Relaxed point defects in YTaO4 (C2/c)

Each is one defect in a periodic cell, named by the atoms that it adds and removes. Nearby atoms may have rearranged, and its site needn't be the most stable one. Unless it was free, the lattice is the bulk crystal's, which may come from another functional.

Ta in place of one O atom (O39Ta11Y10, charge +6, atomic moments summing to 0.9 μB), loosely relaxed in r2SCAN:
60
Lattice="7.1906 5.4835 3.8354 7.1906 -5.4835 3.8354 3.0937 5.4835 -7.6791" pbc="T T T"
O 4.041 5.038 -6.627
O 5.454 3.206 -5.069
Ta 4.051 4.418 -4.751
O 5.867 5.748 -4.841
Y 7.537 3.997 -4.707
O 2.697 3.193 -4.455
O 10.824 7.758 -3.278
Y 9.473 1.434 -3.053
O 7.415 2.337 -3.111
Ta 9.398 6.634 -2.959
Ta 6.016 1.127 -2.837
O 11.66 2.158 -2.716
O 7.687 5.136 -2.707
O 4.622 2.376 -2.598
O 8.03 7.84 -2.645
Y 4.644 4.108 -1.271
O 9.729 5.813 -1.225
O 6.156 0.309 -1.077
O 9.559 0.369 -1.089
Y 7.858 -1.374 -1.028
O 9.294 3.006 -0.999
O 13.393 3.323 -0.991
Ta 14.941 4.519 -0.985
O 2.488 0.204 -0.917
Ta 7.894 4.409 -0.928
O 6.078 5.88 -0.834
O 13.049 5.885 -0.81
Y 11.259 4.205 -0.74
O 6.517 3.212 -0.575
Ta 9.647 1.489 0.455
O 3.964 2.134 0.535
O 11.193 2.532 0.723
O 8.045 5.334 0.741
O 4.401 -0.448 0.817
O 15.01 5.169 0.791
O 7.662 -2.839 0.923
O 11.16 -0.067 0.86
Ta 2.681 0.677 0.923
Y 6.164 1.459 0.931
Y 13.174 1.504 0.94
O 8.058 -0.139 0.96
Y 9.743 6.988 0.959
O 11.431 5.219 1.158
O 8.258 2.323 1.351
Ta 7.805 -1.165 2.543
O 5.883 3.194 2.488
O 9.572 -2.002 2.621
O 13.014 3.066 2.734
Y 8.035 4.001 2.795
Ta 11.548 4.244 2.846
O 6.274 0.256 2.944
O 6.533 -2.335 3.198
O 10.138 3.071 3.189
O 8.465 -0.421 4.323
Ta 9.866 -1.849 4.661
Ta 13.451 1.361 4.68
O 11.302 -0.467 4.754
Y 9.799 1.618 4.92
O 11.928 2.272 5.158
O 13.421 0.365 6.381

Ta in place of one O atom (O39Ta11Y10, charge -2, atomic moments summing to 0.8 μB), loosely relaxed in r2SCAN:
60
Lattice="7.1906 5.4835 3.8354 7.1906 -5.4835 3.8354 3.0937 5.4835 -7.6791" pbc="T T T"
O 3.992 5.123 -6.61
O 5.533 3.117 -5.112
Y 7.615 3.922 -4.979
O 5.899 5.773 -4.965
Ta 4.12 4.318 -4.847
O 2.691 3.11 -4.663
O 7.406 2.322 -3.199
O 11.105 7.824 -3.229
Ta 5.995 1.151 -2.888
Y 9.473 1.326 -2.928
O 11.389 5.041 -2.939
Ta 9.435 7.022 -2.937
Ta 9.388 4.411 -2.767
O 7.476 5.194 -2.78
O 4.585 2.341 -2.582
O 11.534 2.282 -2.516
O 7.831 7.904 -2.508
O 9.553 5.965 -1.222
O 6.121 0.406 -1.099
Y 7.753 -1.419 -0.971
Y 4.276 3.991 -0.955
O 9.511 0.282 -0.899
Ta 14.846 4.311 -0.92
O 2.572 0.354 -0.78
Y 11.385 4.045 -0.806
Ta 7.488 4.625 -0.826
O 13.041 5.806 -0.797
O 13.418 3.122 -0.663
O 6.356 3.182 -0.442
O 10.987 2.282 0.52
O 4.091 2.287 0.679
O 11.388 -0.415 0.755
O 4.562 -0.333 0.832
O 14.918 5.156 0.842
Ta 9.599 1.042 0.929
Y 13.056 1.415 0.945
Y 9.671 6.928 0.911
O 7.785 -0.296 1.019
Ta 2.662 1.138 0.991
Y 6.2 1.43 1.012
O 8.181 5.182 0.994
O 11.335 5.217 1.103
O 8.265 2.294 1.407
O 9.422 -2.394 2.469
O 12.86 3.247 2.464
Ta 8.131 -1.047 2.827
O 9.844 0.26 2.753
O 5.959 3.012 2.82
O 12.848 0.376 2.924
Y 8.102 4.018 2.895
Ta 11.511 4.438 2.885
O 6.26 0.31 3.099
O 6.626 -2.379 3.247
O 10.187 3.187 3.222
O 14.771 2.323 4.366
Ta 13.555 0.961 4.752
Y 9.998 1.366 4.784
O 11.547 -0.502 4.987
O 12.009 2.186 5.132
O 13.482 0.184 6.612

Ta in place of one Y atom (O40Ta11Y9, charge +1, atomic moments summing to 0.8 μB), loosely relaxed in r2SCAN:
60
Lattice="7.1906 5.4835 3.8354 7.1906 -5.4835 3.8354 3.0937 5.4835 -7.6791" pbc="T T T"
O 3.783 5.175 -6.593
O 5.516 3.184 -5.159
O 5.893 5.809 -4.984
Y 7.631 4.012 -4.82
Ta 4.112 4.376 -4.829
O 2.721 3.195 -4.441
O 7.508 2.209 -3.299
O 10.852 7.753 -3.212
O 11.307 5.102 -3.008
Ta 6.007 1.131 -2.861
Ta 9.461 1.426 -2.883
Ta 9.46 6.559 -2.883
O 7.615 5.102 -2.759
O 4.606 2.313 -2.562
O 8.068 7.753 -2.554
O 11.413 2.209 -2.467
O 9.173 3.096 -1.467
O 6.168 0.314 -1.12
O 9.611 5.766 -1.103
Y 7.821 -1.456 -0.969
Y 4.319 4.044 -0.962
Ta 7.805 4.333 -0.986
O 9.475 0.444 -0.907
Y 11.29 4.012 -0.946
Ta 14.81 4.376 -0.938
O 2.469 0.314 -0.802
O 6.021 5.789 -0.821
O 13.028 5.81 -0.782
O 6.414 3.125 -0.676
O 13.407 3.185 -0.609
O 4.031 2.313 0.64
O 11.032 2.309 0.627
O 4.491 -0.334 0.798
O 11.435 -0.341 0.789
O 7.953 5.101 0.816
O 15.139 5.175 0.826
Ta 2.63 1.131 0.939
Ta 9.643 1.098 0.939
Y 13.146 1.426 0.949
Y 6.16 1.425 0.954
Y 9.668 6.909 0.959
O 7.875 -0.383 1.096
O 11.337 5.149 1.114
O 8.254 2.294 1.28
O 5.918 3.195 2.517
O 12.916 3.159 2.521
O 9.415 -2.358 2.586
O 9.807 0.306 2.733
Ta 8.024 -1.15 2.898
Y 8.008 4.028 2.881
Ta 11.51 4.336 2.874
O 6.217 0.282 3.015
O 10.104 3.159 3.225
O 6.656 -2.388 3.378
O 14.764 2.294 4.469
Ta 13.374 1.099 4.809
Y 9.873 1.426 4.799
O 11.582 -0.341 4.958
O 11.985 2.31 5.122
O 13.543 0.443 6.655

Ta in place of one Y atom (O96Ta25Y23, charge +2), relaxed in r2SCAN:
144
Lattice="0.6019 -5.4835 11.5162 -6.9899 10.9671 0.0033 -6.9899 -10.9671 0.0033" pbc="T T T"
O -6.415 -3.195 0.627
O -2.706 2.155 0.642
O -9.938 2.337 0.635
O -6.415 7.797 0.635
O -5.973 -5.854 0.831
O -9.522 -0.307 0.82
O -2.294 -0.308 0.834
O -5.997 5.146 0.816
Ta -11.306 1.138 0.934
Ta -7.813 -9.528 0.963
Ta -7.813 -4.379 0.966
Y -11.312 -4.056 0.954
Y -4.315 -4.056 0.974
Ta -4.321 1.137 0.994
Y -7.814 1.452 0.965
Ta -7.814 6.603 0.962
O -9.656 -5.854 1.101
O -13.335 -0.308 1.093
O -6.106 -0.308 1.11
O -9.628 5.146 1.108
O -5.931 -8.813 1.284
O -9.212 -3.195 1.305
O -2.221 -3.169 1.286
O -5.689 2.336 1.292
O -8.075 -7.847 2.36
O -11.57 -2.293 2.51
O -4.575 -2.306 2.534
O -8.067 3.185 2.533
O -7.654 -5.183 2.736
O -11.198 0.341 2.696
O -4.118 0.327 2.717
O -7.643 5.841 2.745
Ta -12.963 -1.114 2.835
O -7.879 -10.407 2.861
Y -5.983 -6.917 2.895
Ta -9.459 -6.618 2.871
Y -9.463 -1.446 2.88
Y -2.49 -1.45 2.871
Ta -5.979 -1.128 2.884
Y -5.978 4.063 2.896
Ta -9.474 4.365 2.884
O -11.261 -5.165 3.032
O -4.294 -5.148 3.032
O -7.792 0.338 3.018
O -3.901 -7.808 3.152
O -7.373 -2.317 3.215
O -0.405 -2.242 3.232
O -3.859 3.142 3.157
O -6.244 -8.636 4.434
O -6.217 2.307 4.445
O -9.716 -3.184 4.455
O -2.727 -3.172 4.464
O -5.873 -11.276 4.596
O -5.78 -0.341 4.642
O -9.287 -5.847 4.654
O -2.308 -5.835 4.658
Ta -7.645 -9.821 4.772
Ta -11.112 -4.371 4.809
Ta -4.118 -4.368 4.811
Y -7.614 -4.045 4.81
Ta -7.626 1.129 4.792
Y -11.125 1.462 4.792
Y -4.128 1.454 4.803
Y -7.622 6.94 4.809
O -9.458 -0.335 4.931
O -2.392 -0.312 4.898
O -5.941 -5.824 4.954
O -5.944 5.148 4.956
O -9.017 -8.613 5.114
O -12.502 -3.166 5.124
O -5.517 -3.177 5.147
O -9.024 2.318 5.129
O -4.371 -7.781 6.371
O -7.865 -2.299 6.379
O -0.866 -2.28 6.373
O -4.378 3.196 6.38
O -7.447 -10.581 6.555
O -10.943 -5.13 6.597
O -3.932 -5.131 6.596
O -7.443 0.354 6.564
Y -5.766 -12.387 6.698
Y -9.261 -6.913 6.737
Y -2.273 -6.915 6.734
Ta -5.763 -6.589 6.738
Y -5.761 -1.442 6.717
Ta -9.263 -1.11 6.708
Ta -2.264 -1.092 6.703
Ta -5.771 4.388 6.738
O -4.069 0.35 6.844
O -7.582 -5.128 6.885
O -11.105 0.356 6.851
O -7.578 5.867 6.885
O -7.161 -7.775 7.074
O -10.661 -2.295 7.066
O -3.65 -2.291 7.068
O -7.168 3.196 7.06
O -9.505 -8.658 8.301
O -5.996 -3.166 8.322
O -13.002 -3.129 8.326
O -9.515 2.315 8.319
O -5.569 -5.818 8.519
O -9.097 -0.333 8.488
O -2.078 -0.342 8.488
O -5.64 5.171 8.539
Ta -3.918 -9.857 8.632
Y -7.406 -9.523 8.637
Y -10.901 -4.025 8.642
Ta -3.912 1.118 8.634
Y -7.407 1.451 8.632
Ta -7.399 -4.352 8.656
Ta -0.391 -4.339 8.666
Y -3.897 -4.026 8.651
O -5.748 -11.334 8.791
O -9.246 -5.82 8.807
O -2.163 -5.797 8.842
O -5.718 -0.35 8.782
O -5.309 -8.666 8.993
O -8.808 -3.173 8.998
O -1.791 -3.155 9.007
O -5.308 2.309 8.973
O -7.653 -7.799 10.234
O -7.63 3.24 10.205
O -11.169 -2.342 10.288
O -4.131 -2.325 10.29
O -3.774 -10.649 10.414
O -7.235 -5.144 10.43
O -3.732 0.336 10.408
Y -9.051 -1.418 10.547
Y -2.049 -1.436 10.548
Ta -5.566 -12.099 10.574
Y -5.562 -6.928 10.566
Ta -9.047 -6.61 10.564
Ta -2.062 -6.598 10.606
O -0.155 -4.925 10.577
Ta -5.549 -1.121 10.56
Y -5.546 4.033 10.569
O -7.371 -10.666 10.713
O -10.909 -5.157 10.728
O -3.827 -5.143 10.748
O -7.383 0.356 10.694
O -10.451 -7.79 10.911
O -3.455 -7.776 10.934
O -6.958 -2.298 10.91
O -6.949 -13.331 11.088

Y in place of one Ta atom (O96Ta23Y25, charge -2), relaxed in r2SCAN:
144
Lattice="0.6019 -5.4835 11.5162 -6.9899 10.9671 0.0033 -6.9899 -10.9671 0.0033" pbc="T T T"
O -6.177 -2.993 0.608
O -9.927 2.336 0.631
O -2.922 2.297 0.596
O -6.44 7.796 0.622
O -5.91 -5.85 0.819
O -2.49 -0.35 0.83
O -9.524 -0.278 0.813
O -6.037 5.135 0.82
Y -4.315 -4.009 0.939
Y -7.823 -9.529 0.971
Y -7.819 -4.246 0.971
Y -11.326 -4.01 0.991
Ta -11.318 1.133 0.961
Ta -4.323 1.126 0.97
Y -7.818 1.455 0.96
Ta -7.821 6.586 0.963
O -9.731 -5.849 1.12
O -13.161 -0.347 1.109
O -6.114 -0.286 1.112
O -9.603 5.137 1.106
O -5.732 -8.669 1.339
O -2.21 -3.172 1.31
O -9.463 -2.983 1.302
O -5.713 2.332 1.296
O -8.098 -7.844 2.539
O -8.06 3.18 2.546
O -11.645 -2.312 2.627
O -4.526 -2.299 2.612
O -11.166 0.343 2.74
O -4.128 0.359 2.738
Ta -5.991 -1.177 2.836
O -7.642 5.835 2.753
Y -6.008 -6.908 2.877
Ta -9.421 -6.563 2.879
O -7.715 -5.293 2.919
Y -9.516 -1.468 2.851
Y -2.473 -1.436 2.891
Ta -12.996 -1.088 2.903
Y -5.939 4.044 2.883
Ta -9.464 4.365 2.883
O -7.795 -10.615 3.045
O -11.328 -5.118 3.048
O -4.285 -5.134 3.029
O -7.814 0.319 2.996
O -3.877 -7.78 3.226
O -7.388 -2.381 3.152
O -0.402 -2.289 3.262
O -3.859 3.197 3.252
O -6.22 2.276 4.44
O -6.222 -8.652 4.473
O -9.725 -3.182 4.492
O -2.721 -3.18 4.49
O -5.832 -0.39 4.608
O -5.807 -11.292 4.68
O -9.414 -5.834 4.733
O -2.296 -5.833 4.659
Ta -7.618 -9.838 4.82
Ta -11.107 -4.39 4.828
Ta -4.125 -4.371 4.807
Y -7.642 -4.089 4.812
Ta -7.624 1.087 4.771
Y -11.106 1.444 4.792
Y -4.12 1.454 4.78
Y -7.611 6.923 4.806
O -9.423 -0.348 4.932
O -2.454 -0.338 4.944
O -5.918 -5.838 4.972
O -5.949 5.116 4.959
O -5.541 -3.2 5.146
O -9.006 2.295 5.126
O -9.018 -8.66 5.174
O -12.52 -3.206 5.195
O -4.36 -7.799 6.373
O -7.868 -2.313 6.381
O -0.88 -2.306 6.388
O -4.378 3.168 6.394
O -7.453 -10.632 6.588
O -10.98 -5.144 6.641
O -3.931 -5.143 6.583
O -7.432 0.336 6.558
Y -5.757 -12.414 6.72
Y -2.269 -6.934 6.714
Ta -5.763 -6.622 6.733
Y -5.785 -1.454 6.704
Ta -9.269 -1.122 6.708
Ta -2.291 -1.13 6.712
Ta -5.764 4.369 6.738
Y -9.278 -6.932 6.755
O -11.046 0.342 6.826
O -4.119 0.336 6.844
O -7.609 -5.159 6.884
O -7.588 5.832 6.865
O -7.172 -7.798 7.063
O -10.657 -2.314 7.072
O -3.692 -2.319 7.051
O -7.169 3.181 7.058
O -9.504 -8.689 8.303
O -13.015 -3.172 8.298
O -6.03 -3.194 8.299
O -9.502 2.282 8.251
O -5.588 -5.827 8.492
O -9.076 -0.361 8.484
O -2.146 -0.362 8.479
O -5.626 5.142 8.522
Ta -3.925 -9.867 8.625
Ta -0.432 -4.357 8.635
Y -3.926 -4.042 8.643
Ta -3.93 1.106 8.63
Y -7.423 1.436 8.628
O -5.628 -11.309 8.728
Y -7.4 -9.568 8.65
Ta -7.415 -4.396 8.667
Y -10.926 -4.03 8.679
O -9.213 -5.872 8.847
O -2.238 -5.814 8.763
O -5.751 -0.356 8.771
O -5.311 -8.657 8.944
O -8.817 -3.209 9.003
O -1.831 -3.169 8.977
O -5.33 2.298 8.954
O -11.18 -2.283 10.205
O -4.174 -2.3 10.209
O -7.648 3.19 10.185
O -7.648 -7.86 10.285
O -3.71 -10.603 10.402
O -7.209 -5.166 10.436
O -0.269 -5.13 10.415
O -3.771 0.35 10.412
O -7.33 -10.778 10.537
Ta -2.041 -6.572 10.546
Ta -5.619 -12.046 10.577
Y -5.518 -6.952 10.589
Ta -9.051 -6.667 10.616
Y -9.096 -1.436 10.559
Y -2.043 -1.428 10.574
Ta -5.573 -1.117 10.556
Y -5.583 4.047 10.559
O -10.921 -5.125 10.716
O -3.869 -5.139 10.703
O -7.393 0.353 10.687
O -10.52 -7.781 10.832
O -3.392 -7.798 10.818
O -6.942 -13.326 10.921
O -6.977 -2.305 10.891
